Relaxed crystal structures

Ag6Cd (R-3), relaxed in r2SCAN:
{"group": "R-3", "cell": {"a": 12.297, "c": 2.851}, "sites": [["Ag", "18f", 0.0503, 0.2414, 0.641], ["Cd", "3a", 0, 0, 0]]}

KSr6 (R-3), relaxed in r2SCAN:
{"group": "R-3", "cell": {"a": 18.313, "c": 4.211}, "sites": [["K", "3a", 0, 0, 0], ["Sr", "18f", 0.0466, 0.2399, 0.7016]]}

NaBa6 (P-1), relaxed in r2SCAN:
{"group": "P-1", "cell": {"a": 4.442, "b": 10.719, "c": 10.868, "alpha": 116.4, "beta": 100.96, "gamma": 95.59}, "sites": [["Na", "1a", 0, 0, 0], ["Ba", "2i", 0.1534, 0.5804, 0.8563], ["Ba", "2i", 0.2301, 0.1348, 0.7233], ["Ba", "2i", 0.4849, 0.7187, 0.5628]]}

HgTl6 (R-3), relaxed in r2SCAN:
{"group": "R-3", "cell": {"a": 14.508, "c": 3.395}, "sites": [["Hg", "3a", 0, 0, 0], ["Tl", "18f", 0.0436, 0.2323, 0.7228]]}

LiCu6 (R-3), relaxed in r2SCAN:
{"group": "R-3", "cell": {"a": 6.702, "c": 6.223}, "sites": [["Li", "3a", 0, 0, 0], ["Cu", "18f", 0.045, 0.2389, 0.663]]}

Li6Mg (R-3), relaxed in r2SCAN:
{"group": "R-3", "cell": {"a": 12.948, "c": 3.017}, "sites": [["Li", "18f", 0.0486, 0.2384, 0.622], ["Mg", "3a", 0, 0, 0]]}

V6Mo (R-3), relaxed in r2SCAN:
{"group": "R-3", "cell": {"a": 11.189, "c": 2.629}, "sites": [["V", "18f", 0.049, 0.2414, 0.6763], ["Mo", "3a", 0, 0, 0]]}

In6Sn (R-3), relaxed in r2SCAN:
{"group": "R-3", "cell": {"a": 14.569, "c": 3.075}, "sites": [["In", "18f", 0.0478, 0.2416, 0.958], ["Sn", "3a", 0, 0, 0]]}

In6Pb (R-3), relaxed in r2SCAN:
{"group": "R-3", "cell": {"a": 14.382, "c": 3.204}, "sites": [["In", "18f", 0.0449, 0.2391, 0.4002], ["Pb", "3a", 0, 0, 0]]}
